Relaxed structures from a DFT study of randomly placed C atoms on Si sites in CoSi (P213); 12.0 per 100 lattice sites, or 24% of the Si sites

They can include metastable forms, forms that only their symmetry keeps from distorting, and reference structures, such as a clean host or a free molecule. Many lattices were held, and may come from another functional. Learned potentials proposed many of the starting structures, and made any amorphous part.

A periodic cell (23 C, 96 Co and 73 Si atoms), relaxed in PBEsol with the lattice free:
192
Lattice="-0.0105 -8.6946 -8.74 0.0245 -8.5638 8.6093 -13.0462 0.0106 -0.0264" pbc="T T T"
Co -8.016 -8.159 -8.151
Co -3.769 -8.059 -8.108
Si -10.169 -7.967 -7.266
Si -1.531 -8.012 -7.302
Si -5.806 -7.994 -7.186
Si -12.37 -11.469 -5.96
Co -11.539 -9.27 -6.049
Si -12.308 -7.115 -5.955
Co -7.224 -9.177 -5.901
Co -2.911 -9.172 -5.924
C -3.516 -11.354 -5.789
C -3.554 -7.363 -5.586
C -7.913 -7.332 -5.645
Si -0.71 -9.347 -5.184
Co -5.965 -11.448 -5.063
Co -1.643 -11.326 -5.051
Si -9.445 -9.389 -5.137
Si -5.104 -9.374 -5.066
Si -9.461 -5.035 -5.053
Co -10.251 -11.477 -5.047
C -5.246 -5.235 -4.951
Co -10.337 -7.164 -4.913
Si -0.824 -5.106 -4.943
Co -1.717 -7.254 -4.831
Co -6.1 -7.123 -4.808
Co -3.704 -12.209 -3.978
Co -12.554 -8.087 -3.929
Si -3.087 -5.774 -3.946
Co -8.065 -12.372 -3.766
Co -12.409 -12.35 -3.845
Si -11.537 -10.12 -3.771
Co -8.288 -8.006 -3.841
Co -3.988 -7.951 -3.786
Si -7.236 -10.108 -3.71
Si -2.862 -9.987 -3.736
Si -11.66 -5.848 -3.712
Co -8.195 -3.749 -3.707
Si -7.325 -5.788 -3.61
C -10.106 -7.832 -3.084
C -1.379 -3.492 -3.064
Si -1.487 -12.21 -2.952
C -1.223 -8.081 -2.991
C -5.756 -7.814 -3.002
Co -4.946 -14.41 -2.906
Co -0.648 -14.431 -2.855
Si -10.228 -12.38 -2.912
Si -5.845 -12.233 -2.924
Co -9.355 -10.229 -2.855
Co -9.458 -5.981 -2.858
Si -10.29 -3.655 -2.898
Si -5.91 -3.626 -2.861
Co -4.958 -10.175 -2.825
Co -0.586 -10.118 -2.843
Co -0.503 -6.352 -2.664
Co -5.085 -5.905 -2.699
Co -2.476 -4.691 -2.053
Co -6.868 -8.905 -1.864
Co -11.353 -8.806 -1.913
Co -2.653 -9.064 -1.744
Si -3.647 -15.733 -1.604
Co -11.524 -13.916 -1.603
Co -7.121 -13.58 -1.589
Co -2.697 -13.515 -1.61
Si -12.365 -11.565 -1.626
Si -3.603 -11.369 -1.555
Si -3.536 -6.998 -1.557
Co -11.571 -4.953 -1.623
Si -3.641 -2.843 -1.637
C -11.84 -15.812 -1.515
Si -8.042 -11.482 -1.54
Si -7.997 -7.073 -1.477
Co -7.133 -4.912 -1.527
Si -8.069 -2.873 -1.472
Si -12.391 -2.814 -1.512
C -12.213 -7.124 -1.42
C -0.793 -13.818 -1.059
Si -9.417 -9.297 -0.863
C -5.275 -4.993 -0.899
Co -10.122 -15.821 -0.806
Co -5.845 -15.73 -0.751
Co -1.542 -15.561 -0.759
Si -5.022 -13.578 -0.77
Si -0.615 -9.313 -0.759
Si -9.411 -5.008 -0.771
Si -0.689 -5.006 -0.797
Si -9.392 -13.75 -0.696
Co -10.281 -11.55 -0.651
Si -4.974 -9.178 -0.749
Co -10.31 -7.043 -0.714
Si -9.361 -0.737 -0.692
Si -5.034 -0.708 -0.66
Co -1.536 -11.387 -0.56
Co -1.498 -7.112 -0.629
Co -5.942 -2.788 -0.626
Co -10.286 -2.858 -0.511
Co -1.602 -2.796 -0.539
Co -6.143 -11.075 -0.434
Co -6.041 -6.607 -0.293
Co -3.997 -4.099 0.129
Co -12.806 -12.794 0.205
Co -12.31 -16.293 0.279
Co -12.347 -7.957 0.385
Co -3.815 -12.289 0.468
Si -11.591 -10.179 0.55
Co -8.016 -8.237 0.463
Co -3.682 -7.992 0.514
Si -2.891 -14.394 0.638
Co -8.174 -12.431 0.595
Si -2.733 -5.799 0.629
Si -11.54 -5.711 0.573
Co -12.599 -3.629 0.588
Si -11.618 -1.402 0.598
Si -7.07 -14.455 0.655
Si -2.772 -10.068 0.678
C -7.362 -10.035 0.659
C -7.372 -5.607 0.741
Co -8.161 -3.786 0.669
Si -7.168 -1.536 0.745
Si -2.888 -1.498 0.679
C -12.031 -14.383 0.762
C -1.348 -12.358 1.178
C -9.983 -12.179 1.173
C -1.348 -3.468 1.249
Co -9.301 -10.312 1.326
Si -10.152 -7.981 1.342
Si -1.381 -7.899 1.424
Co -9.148 -5.919 1.411
C -10.043 -3.524 1.391
Si -5.799 -12.175 1.533
Si -5.735 -7.916 1.491
Co -0.591 -5.75 1.514
Si -5.709 -3.762 1.46
Co -9.384 -1.665 1.509
Co -0.697 -1.566 1.477
Co -0.697 -14.533 1.585
Co -0.333 -10.876 1.74
Co -4.828 -1.686 1.669
Co -8.917 -14.777 1.795
Co -4.695 -10.3 1.764
Co -4.534 -6.039 1.856
Co -4.638 -14.679 2.086
Co -11.233 -13.264 2.093
Co -2.591 -13.06 2.427
Co -7.159 -9.371 2.418
Co -2.655 -4.268 2.362
Co -11.277 -4.719 2.502
Co -11.522 -9.248 2.604
Co -7.139 -5.005 2.61
Co -2.771 -9.015 2.736
Si -7.956 -7.252 2.729
Si -12.336 -7.093 2.709
Co -6.911 -13.531 2.799
C -12.153 -11.69 2.828
Si -8.08 -11.542 2.761
C -3.541 -11.498 2.789
C -3.471 -7.222 2.919
Si -8.021 -2.846 2.854
Co -10.427 -11.43 3.543
Si -9.388 -9.362 3.465
Si -0.65 -9.375 3.52
Si -5.093 -9.222 3.644
Co -10.218 -7.089 3.567
Co -1.621 -6.972 3.601
Si -9.319 -4.993 3.572
Si -5.025 -4.913 3.643
Si -0.737 -4.847 3.559
Co -5.91 -7.054 3.674
Co -1.753 -11.375 3.832
Co -6.248 -11.077 3.893
Co -4.078 -12.41 4.408
Co -12.538 -12.259 4.759
Co -7.987 -8.205 4.829
Co -12.444 -7.938 4.822
Co -3.682 -7.811 4.78
Si -11.573 -10.032 4.903
Si -2.923 -9.947 4.915
Si -11.552 -5.769 4.9
Si -2.828 -5.623 4.946
Si -7.177 -5.773 4.97
C -7.366 -10.058 5.111
Si -10.132 -7.941 5.673
Co -0.672 -10.222 5.792
Co -9.281 -10.143 5.751
Co -4.947 -10.106 5.806
Si -5.772 -7.883 5.77
Si -1.453 -7.854 5.755
Co -9.28 -5.849 5.795
Co -7.129 -9.305 6.915
Co -2.785 -9.163 7.047
Co -11.532 -9.047 7.04
Si -7.945 -7.148 7.103
Si -0.682 -9.153 7.912

A periodic cell (23 C, 96 Co and 73 Si atoms), relaxed in PBEsol with the lattice free:
192
Lattice="-0.0044 -8.7144 -8.7273 0.0362 -8.5862 8.5998 -13.0222 0.0242 -0.0307" pbc="T T T"
Co -7.989 -8.178 -8.142
Si -10.137 -8 -7.258
Si -1.498 -7.995 -7.303
Si -5.786 -8.004 -7.18
Si -12.336 -11.479 -5.952
Co -11.506 -9.292 -6.034
Si -12.279 -7.138 -5.963
Si -8.001 -11.567 -5.869
Co -7.202 -9.187 -5.888
Co -2.905 -9.119 -5.924
C -3.551 -11.435 -5.788
C -7.896 -7.341 -5.629
C -3.558 -7.337 -5.589
Si -0.72 -9.353 -5.182
Co -1.659 -11.338 -5.072
Si -9.414 -9.413 -5.123
Si -5.094 -9.376 -5.052
Si -9.45 -5.043 -5.06
Co -10.22 -11.496 -5.019
Co -5.935 -11.467 -5.049
C -5.234 -5.22 -4.979
Si -0.777 -5.101 -4.994
Co -10.312 -7.184 -4.907
Co -1.698 -7.228 -4.849
Co -6.074 -7.115 -4.812
Co -3.694 -12.24 -3.962
Co -12.539 -8.084 -3.929
Si -3.052 -5.766 -3.926
Co -12.368 -12.356 -3.846
Si -11.509 -10.116 -3.774
Si -2.862 -10.004 -3.751
Co -8.264 -8.018 -3.828
Co -3.965 -7.946 -3.789
Co -8.048 -12.397 -3.746
Si -7.217 -10.127 -3.693
Si -11.634 -5.856 -3.716
Co -8.178 -3.765 -3.705
Si -7.3 -5.794 -3.596
C -10.086 -7.832 -3.073
C -1.383 -3.504 -3.071
Si -1.477 -12.224 -2.965
C -1.242 -8.069 -3.01
C -5.731 -7.807 -3
Co -4.926 -14.437 -2.9
Co -0.633 -14.436 -2.891
Si -10.223 -12.415 -2.873
Si -5.83 -12.256 -2.911
Co -0.584 -10.141 -2.855
Co -9.437 -5.985 -2.858
Si -10.272 -3.655 -2.91
Co -9.333 -10.258 -2.834
Co -4.942 -10.192 -2.82
Si -5.88 -3.633 -2.848
Co -0.512 -6.341 -2.677
Co -5.055 -5.92 -2.682
Co -2.48 -4.682 -2.04
Co -6.835 -8.903 -1.862
Co -11.338 -8.809 -1.917
Co -2.629 -9.069 -1.765
Si -3.613 -15.75 -1.603
Co -7.1 -13.61 -1.581
Co -2.673 -13.536 -1.617
Si -12.323 -11.545 -1.649
Si -3.593 -11.395 -1.555
Si -3.507 -7.015 -1.551
Co -11.549 -4.951 -1.629
Si -3.633 -2.826 -1.61
Si -8.032 -11.514 -1.517
Si -7.988 -7.087 -1.47
Co -7.096 -4.921 -1.509
Si -8.034 -2.88 -1.478
Si -12.376 -2.824 -1.513
Co -11.595 -14.079 -1.412
C -12.219 -7.135 -1.417
C -0.741 -13.831 -1.084
Si -9.411 -9.318 -0.851
C -5.229 -5.044 -0.889
Co -10.071 -15.898 -0.814
Co -5.814 -15.754 -0.75
Co -1.494 -15.568 -0.776
Si -4.997 -13.606 -0.764
Si -0.604 -9.331 -0.766
Si -9.391 -5.012 -0.778
Si -0.689 -5.013 -0.794
Si -9.384 -13.799 -0.686
Si -4.952 -9.201 -0.742
Co -10.29 -7.05 -0.72
Si -9.32 -0.756 -0.696
Si -5.018 -0.687 -0.657
Co -10.266 -11.584 -0.629
Co -1.539 -11.388 -0.575
Co -1.462 -7.131 -0.628
Co -5.913 -2.769 -0.617
Co -10.263 -2.861 -0.519
Co -1.605 -2.794 -0.522
Co -6.128 -11.099 -0.426
Co -6.022 -6.647 -0.297
Co -3.98 -4.122 0.129
Co -12.763 -12.717 0.193
Co -12.273 -16.388 0.265
Co -12.312 -7.973 0.392
Co -3.711 -16.633 0.496
Co -3.789 -12.318 0.475
Co -7.997 -8.262 0.466
Co -3.653 -8.014 0.517
Si -2.84 -14.414 0.628
C -11.937 -14.347 0.587
Co -8.175 -12.474 0.606
Si -11.562 -10.189 0.563
Si -2.71 -5.821 0.633
Si -11.514 -5.716 0.565
Co -12.583 -3.63 0.593
Si -11.587 -1.412 0.601
Si -7.045 -14.486 0.658
C -7.341 -10.051 0.661
Si -2.756 -10.091 0.686
C -7.344 -5.605 0.723
Co -8.136 -3.788 0.661
Si -2.871 -1.463 0.69
Si -7.147 -1.533 0.751
C -1.34 -12.361 1.167
C -9.973 -12.2 1.214
Co -9.279 -10.331 1.332
Si -10.125 -7.982 1.346
C -1.353 -3.442 1.277
Si -1.36 -7.932 1.424
Co -9.117 -5.926 1.404
C -10.02 -3.529 1.366
Co -0.602 -14.541 1.528
Si -5.778 -12.206 1.533
Si -5.714 -7.944 1.491
Co -0.572 -5.783 1.518
Si -5.692 -3.761 1.453
Co -9.359 -1.679 1.511
Co -0.69 -1.558 1.477
Co -0.347 -10.86 1.736
Co -4.804 -1.684 1.683
Co -8.894 -14.82 1.79
Co -4.679 -10.326 1.763
Co -4.521 -6.06 1.85
Co -4.632 -14.682 2.04
Co -11.255 -13.316 2.087
Co -2.559 -13.104 2.421
Co -7.137 -9.391 2.426
Co -2.65 -4.304 2.364
Co -11.243 -4.708 2.485
Co -11.495 -9.242 2.617
Co -7.114 -5.011 2.603
Co -2.754 -9.037 2.739
Si -7.932 -7.263 2.724
Si -12.3 -7.093 2.726
Co -6.901 -13.554 2.793
C -12.163 -11.718 2.816
Si -8.055 -11.562 2.762
C -3.51 -11.532 2.775
C -3.459 -7.247 2.909
Co -10.416 -11.465 3.505
Si -9.365 -9.378 3.461
Si -0.637 -9.377 3.54
Si -0.722 -4.852 3.547
Si -5.071 -9.246 3.644
Co -10.186 -7.086 3.577
Co -1.605 -6.992 3.598
Si -9.296 -4.99 3.567
Si -5.014 -4.928 3.637
Co -5.892 -7.069 3.67
Co -1.738 -11.394 3.82
Co -6.223 -11.105 3.895
Co -4.057 -12.445 4.389
Co -12.508 -12.282 4.751
Co -7.958 -8.219 4.822
Co -3.664 -7.826 4.774
Si -11.54 -10.058 4.883
Si -2.903 -9.968 4.918
Co -12.39 -7.93 4.867
Si -11.511 -5.757 4.93
Si -2.82 -5.63 4.93
Si -7.165 -5.78 4.965
C -7.327 -10.071 5.105
Co -9.238 -10.172 5.731
Si -10.09 -7.963 5.671
Co -0.661 -10.252 5.79
Co -4.924 -10.121 5.803
Si -5.748 -7.891 5.763
Si -1.441 -7.859 5.751
Co -9.281 -5.84 5.805
Co -7.096 -9.322 6.907
Co -2.764 -9.168 7.044
Co -11.474 -9.134 7.022
Si -7.918 -7.163 7.089
C -11.795 -7.245 7.17
Si -0.664 -9.181 7.895

A periodic cell (23 C, 96 Co and 73 Si atoms), relaxed in PBEsol with the lattice free:
192
Lattice="4.267 -8.7247 4.3721 13.0155 4.4209 -0.0973 -0.0343 4.2315 12.8888" pbc="T T T"
Si 10.128 2.896 0.535
Si 7.115 0.719 1.327
Co 7.953 2.837 1.31
Co 3.685 -1.483 1.391
Si 2.761 0.667 1.361
Si 11.509 0.73 1.381
Co 12.332 2.841 1.396
Co 10.117 -0.632 2.55
Co 5.812 -0.539 2.602
Co 1.498 -0.583 2.749
Si 9.285 1.536 2.712
Co 10.129 3.739 2.657
Si 9.243 -2.877 2.76
Si 4.898 -2.764 2.808
Co 14.717 -0.524 2.768
Si 4.924 1.526 2.812
Si 13.619 1.544 2.77
C 3.569 -5.221 3.532
Si 7.91 -0.639 3.528
Si 7.933 3.702 3.494
Si 12.245 3.686 3.49
Co 15.897 -2.522 3.582
Si 3.589 -0.621 3.566
Si 12.239 -0.632 3.586
Co 7.083 1.592 3.602
Co 11.43 1.581 3.624
C 7.78 -5.182 3.697
Co 11.353 -2.691 3.663
Co 2.588 -2.569 3.827
Co 6.788 -2.549 3.876
Co 2.608 1.721 4.114
Co 4.622 -4.03 4.591
Co 8.912 -3.864 4.74
Co 13.406 -3.851 4.707
Co 4.726 -8.306 4.814
C 1.388 -1.272 4.769
Co 0.549 0.465 4.838
Co 9.228 0.663 4.83
Si 9.999 -1.469 4.934
Si 14.394 -1.512 4.939
Co 4.918 0.503 4.872
Co 13.618 0.604 4.862
Si 10.06 2.832 4.925
Si 5.65 -5.927 5.027
Si 9.928 -5.854 4.951
Si 5.833 2.843 5.013
C 5.817 -1.296 5.108
Si 15.686 -3.667 5.629
C 3.089 0.724 5.645
Si 2.767 -3.718 5.725
Si 11.315 -3.692 5.692
Co 4.071 -1.735 5.687
Si 7.16 0.697 5.738
Si 11.55 5.026 5.675
Si 6.912 -3.701 5.777
Co 7.894 -1.559 5.845
Co 12.257 -1.552 5.782
Si 11.488 0.745 5.768
Co 12.799 2.66 5.836
Co 3.58 -5.979 5.904
Co 7.884 -5.952 5.903
Co 3.956 2.347 6.191
Co 1.942 -0.547 6.443
Co 8.235 2.527 6.362
C 13.969 1.354 6.686
Co 5.785 -0.533 6.965
Co 10.338 3.725 6.96
Co 6.133 3.791 7.016
Co 10.034 -4.977 7.098
Si 13.551 -2.865 7.059
Co 10.053 -0.487 7.051
Co 14.38 -0.525 7.051
Si 0.764 1.265 7.083
Si 4.902 -7.234 7.199
Co 5.778 -5.039 7.158
Si 9.155 -2.851 7.157
Si 4.903 -2.969 7.285
C 9.5 1.395 7.287
C 4.907 1.15 7.394
Si 3.616 -0.823 7.801
C 3.461 3.247 7.758
Co 2.542 -2.847 7.862
Co 11.322 -2.81 7.935
Co 15.671 -2.797 7.921
Si 7.815 -0.664 7.947
Si 12.207 -0.682 7.894
Si 12.389 3.549 7.861
Co 11.552 5.864 7.894
Si 3.53 -5.078 7.968
Co 11.296 1.485 8.048
C 7.619 3.221 7.962
Si 7.85 -5.015 8.06
Co 2.833 1.439 8.058
Co 6.557 1.664 8.107
Co 6.851 -2.642 8.31
Co 4.53 4.216 8.841
Co 9.133 0.68 9.053
Si 10 2.934 9.126
Co 9.32 5.072 9.134
Co 13.547 -3.759 9.206
Si 14.434 -1.486 9.249
Co 4.925 0.275 9.17
Co 13.489 0.643 9.229
Si 14.448 2.783 9.238
Co 13.673 4.895 9.15
Co 9.169 -3.713 9.314
Si 10.068 -1.465 9.284
Co 4.999 -4.031 9.374
Si 1.65 2.76 9.354
C 5.636 -5.838 9.478
C 5.71 -1.466 9.475
C 5.619 2.845 9.468
Co 7.838 2.851 9.832
Si 7.191 5.076 9.825
C 11.636 0.747 9.878
Si 15.849 0.63 10.039
Si 7.096 0.688 10.019
Si 11.536 5.011 9.997
Si 11.478 -3.609 10.09
Co 3.843 -1.759 10.112
Co 16.823 -1.611 10.067
Co 12.355 -1.522 10.097
Si 2.877 0.476 10.113
Co 12.253 2.602 10.097
Co 12.553 7.129 10.185
Si 7.18 -3.652 10.328
Co 8.04 -1.488 10.416
Co 4.09 2.394 10.532
Co 10.471 -0.236 11.077
Co 5.821 3.946 11.079
Co 10.151 3.727 11.246
Co 5.857 -0.634 11.298
Si 9.202 1.568 11.266
Co 14.568 3.605 11.339
Si 9.361 5.836 11.33
Co 5.978 -5.237 11.368
Si 13.632 -2.904 11.41
Co 14.569 -0.649 11.379
Si 13.704 1.459 11.441
Co 1.913 3.577 11.435
Si 13.776 5.758 11.353
Si 5.074 -3.007 11.575
Si 9.281 -2.948 11.611
C 5.092 1.116 11.581
Si 7.876 3.642 12.029
C 7.741 -0.645 12.108
Co 6.989 5.897 12.131
C 12.291 7.779 12.126
Si 3.655 -0.889 12.25
Si 16.715 -0.804 12.223
Si 12.304 -0.603 12.23
Co 6.932 1.49 12.165
C 3.62 3.251 12.231
Si 12.278 3.614 12.172
Co 11.506 5.958 12.156
Co 11.398 -2.646 12.265
Co 2.856 1.397 12.318
Co 15.871 1.423 12.492
Co 11.024 1.803 12.549
Co 6.97 -2.3 12.674
Co 4.772 4.834 13.141
Co 8.959 0.333 13.216
Si 5.715 2.806 13.398
Co 9.26 4.836 13.391
Co 4.978 0.422 13.47
Co 13.593 0.606 13.52
Co 13.639 4.921 13.453
Si 10.143 -1.459 13.616
Si 14.529 -1.477 13.603
Si 1.431 2.674 13.574
Si 14.495 2.801 13.579
C 9.925 2.983 13.575
Co 4.92 -3.91 13.652
C 5.737 -1.389 13.854
Co 8.078 2.724 14.23
Si 2.853 0.596 14.433
Si 7.121 0.65 14.351
Si 11.459 0.71 14.381
C 16.163 0.81 14.386
Co 12.389 2.802 14.401
Si 7.219 -3.673 14.495
Co 3.867 -1.638 14.527
Co 12.359 -1.488 14.59
Co 8.306 -1.715 14.915
Co 15.017 -0.406 15.535
Co 6.019 -0.719 15.618
Si 13.669 1.436 15.662
Si 5.013 -3.113 15.765
C 9.361 -3.033 15.82
Co 10.363 -0.625 15.765
Co 7.033 -2.751 16.639
C 12.044 -0.939 16.557

A periodic cell (23 C, 96 Co and 73 Si atoms), relaxed in PBEsol with the lattice free:
192
Lattice="-0.0665 -8.6905 -8.5703 -0.0982 -8.7631 8.6431 -13.0646 -4.4866 0.042" pbc="T T T"
Co -12.52 -12.545 -7.924
Si -2.927 -10.233 -7.898
C -10.201 -12.548 -7.253
Co -5.04 -10.29 -7.051
Si -1.552 -8.02 -7.094
Co -9.508 -10.433 -7.042
Co -0.665 -10.237 -7.04
Co -6.94 -9.041 -6.129
Co -11.381 -13.5 -5.859
Co -2.859 -9.313 -5.782
Co -7.239 -13.679 -5.713
Si -3.744 -11.514 -5.697
Si -3.664 -7.209 -5.7
Si -12.431 -11.551 -5.607
Si -8.217 -11.575 -5.626
Si -9.509 -9.389 -4.996
Si -5.11 -13.759 -4.903
Co -1.602 -11.409 -4.871
Si -5.061 -9.313 -4.93
Si -0.721 -9.31 -4.921
Co -5.808 -7.068 -4.86
Si -9.464 -13.84 -4.807
Co -6.211 -11.265 -4.69
Co -1.7 -7.018 -4.697
Co -10.519 -11.35 -4.293
Co -7.955 -8.258 -3.799
Si -2.957 -14.626 -3.651
Co -12.473 -16.883 -3.581
Co -3.829 -12.417 -3.631
Co -12.454 -8.447 -3.633
Si -11.57 -14.584 -3.505
Si -7.265 -14.634 -3.536
Co -12.586 -12.517 -3.534
Co -8.312 -12.505 -3.523
Si -2.925 -10.164 -3.546
Co -3.7 -7.996 -3.539
C -7.175 -9.989 -3.422
C -3.123 -5.991 -3.377
C -11.892 -10.304 -3.33
Co -0.764 -14.68 -2.872
Si -1.546 -12.423 -2.87
Si -10.193 -8.126 -2.884
Si -10.269 -16.955 -2.773
Co -9.038 -10.214 -2.799
Si -5.81 -8.028 -2.801
Si -1.469 -3.691 -2.783
Co -5.095 -14.651 -2.726
Si -5.975 -12.357 -2.728
Co -5.059 -10.235 -2.685
C -9.872 -11.902 -2.633
Co -0.707 -10.189 -2.61
Si -1.552 -7.934 -2.635
Co -4.959 -5.983 -2.632
Co -9.213 -14.951 -2.547
Co -9.085 -6.265 -2.544
Co -0.602 -5.848 -2.505
Co -2.837 -5.036 -1.682
Co -11.511 -9.463 -1.625
Co -7.188 -9.215 -1.586
Co -7.342 -17.871 -1.514
Co -2.901 -13.735 -1.519
C -12.213 -7.595 -1.502
Co -7.25 -4.809 -1.492
Si -3.727 -2.944 -1.498
Co -11.459 -18.299 -1.411
C -8.497 -16.371 -1.382
Si -12.407 -16.079 -1.444
Si -3.804 -16.005 -1.434
Co -11.576 -13.793 -1.413
Co -7.241 -13.68 -1.425
Si -3.745 -11.576 -1.425
Co -2.772 -9.347 -1.376
C -7.906 -7.398 -1.375
Si -12.457 -11.763 -1.286
Si -8.073 -11.597 -1.307
Si -3.666 -7.22 -1.245
C -0.92 -9.614 -0.786
C -1.007 -4.859 -0.81
Si -0.782 -13.821 -0.695
Co -10.259 -11.597 -0.74
Si -9.401 -9.414 -0.693
Co -10.521 -7.293 -0.68
Si -5.236 -18.197 -0.625
Co -10.345 -15.957 -0.619
Co -1.668 -15.969 -0.622
Si -9.441 -13.777 -0.632
Si -5.153 -13.827 -0.607
Co -1.568 -11.432 -0.592
Co -6.068 -7.164 -0.617
Si -9.413 -5.232 -0.621
Si -5.119 -5.049 -0.613
Co -1.642 -2.899 -0.644
Co -6.031 -2.84 -0.641
Si -5.068 -9.385 -0.55
C -9.786 -18.583 -0.413
Co -6.03 -16.013 -0.407
Co -6.095 -11.429 -0.403
Co -10.464 -20.468 -0.32
Co -1.741 -6.511 -0.146
Co -12.609 -8.307 0.295
Co -8.498 -17.02 0.438
Co -0.153 -8.451 0.46
Co -8.134 -7.979 0.464
Co -12.572 -16.976 0.589
Co -3.801 -12.473 0.62
Co -8.164 -3.738 0.645
Si -7.458 -18.962 0.676
Co -3.966 -16.871 0.719
Si -11.734 -14.702 0.712
Si -7.42 -14.685 0.673
Si -3 -14.657 0.657
Si -11.679 -10.35 0.657
Si -11.589 -5.947 0.722
Si -7.233 -5.824 0.747
Co -3.742 -3.834 0.672
Si -11.786 -19.064 0.813
Si -2.842 -10.258 0.816
Co -3.601 -8.099 0.869
Co -8.013 -12.431 1.039
C -3.053 -5.597 0.971
C -7.279 -10.649 1.083
C -1.592 -7.666 1.319
C -5.825 -16.763 1.378
Co -9.269 -10.35 1.374
Si -10.221 -8.113 1.432
Si -10.435 -16.818 1.512
Si -1.599 -12.489 1.505
Si -10.232 -12.413 1.464
Si -5.895 -8.079 1.46
Si -1.419 -3.722 1.487
Co -5.148 -14.844 1.589
Co -9.495 -14.721 1.597
Co -0.81 -14.682 1.581
Si -5.806 -12.541 1.576
Co -5.093 -10.368 1.565
Co -9.391 -5.905 1.558
Co -4.858 -5.92 1.568
Si -5.899 -3.632 1.571
Co -0.476 -10.619 1.912
Co -0.419 -6.342 2.148
Co -7.23 -9.498 2.565
Co -2.99 -13.812 2.703
Co -11.634 -13.549 2.683
Co -11.446 -9.445 2.705
Co -2.74 -4.92 2.738
Co -11.74 -18.003 2.847
Si -8.139 -15.978 2.841
Si -8.054 -7.291 2.799
Co -7.055 -13.899 2.87
Si -3.788 -11.699 2.911
Co -3.034 -9.545 2.9
C -4.138 -7.903 2.867
Si -12.437 -7.432 2.879
Co -2.412 -7.269 2.92
C -7.751 -12.18 2.951
C -12.69 -16.272 3.249
C -12.205 -11.816 3.153
Si -0.829 -8.862 3.195
C -5.07 -14.121 3.444
Si -9.361 -9.613 3.538
Co -5.873 -7.265 3.61
Si -9.61 -13.926 3.738
Si -0.937 -13.812 3.706
Co -10.42 -11.646 3.742
Co -6.097 -11.632 3.705
Si -5.211 -9.529 3.678
Co -10.283 -7.265 3.704
C -1.329 -5.914 3.728
Co -1.627 -11.664 3.801
Co -10.959 -15.744 3.922
Co -8.163 -12.559 4.744
Co -3.988 -13.019 4.765
Co -8.133 -8.262 4.845
Co -12.47 -12.763 4.939
Si -11.712 -10.328 4.917
Co -3.738 -8.124 4.907
Si -2.887 -10.315 5.016
Si -7.281 -14.683 5.102
Si -7.345 -10.346 5.088
C -11.81 -14.554 5.151
Si -1.539 -8.146 5.69
Si -5.937 -12.523 5.774
Co -5.068 -10.376 5.836
Si -5.9 -8.076 5.785
Si -10.166 -12.512 5.871
Co -0.305 -10.592 6.024
Co -9.143 -10.644 6.494
Co -11.502 -13.879 6.959
Si -12.448 -11.791 7.146
Co -2.893 -9.453 7.08
C -8.018 -11.823 7.46
Si -0.739 -9.519 7.941
